Relaxed surfaces of LaRu2B2 (Fddd)

Miller indices refer to the conventional cell with roughly a = 6.5 Å, b = 9.2 Å, c = 10.2 Å. A slab's termination, or an adsorbate's site, needn't be the most stable one. Unless it was free, the lattice is the bulk crystal's, which may come from another functional.

A (111) slab with O added as an adsorbate (B8La4ORu8), relaxed in RPBE with the first 11 atoms held:
21
Lattice="5.6705 0 0 -1.8999 5.7663 0 0 0 23.9375" pbc="T T F"
La 4.311 1.075 6.71
B 2.873 3.509 7.148
Ru 1.477 2.014 7.204
B 2.002 0.295 8.199
Ru -1.276 4.402 8.194
Ru 1.538 4.535 8.367
B 0.093 2.883 8.589
Ru 0.509 1.065 9.607
B 3.017 5.143 9.748
La 3.331 2.168 10.157
La 0.469 4.395 11.28
B 0.762 1.426 11.696
Ru 3.289 5.471 11.816
B 3.643 3.648 12.858
Ru 2.202 1.999 13.122
B 3.659 0.472 13.236
Ru -0.643 2.123 13.195
Ru 2.324 4.544 14.226
B 0.776 2.885 14.51
La -0.677 5.35 14.786
O 0.878 3.621 15.656
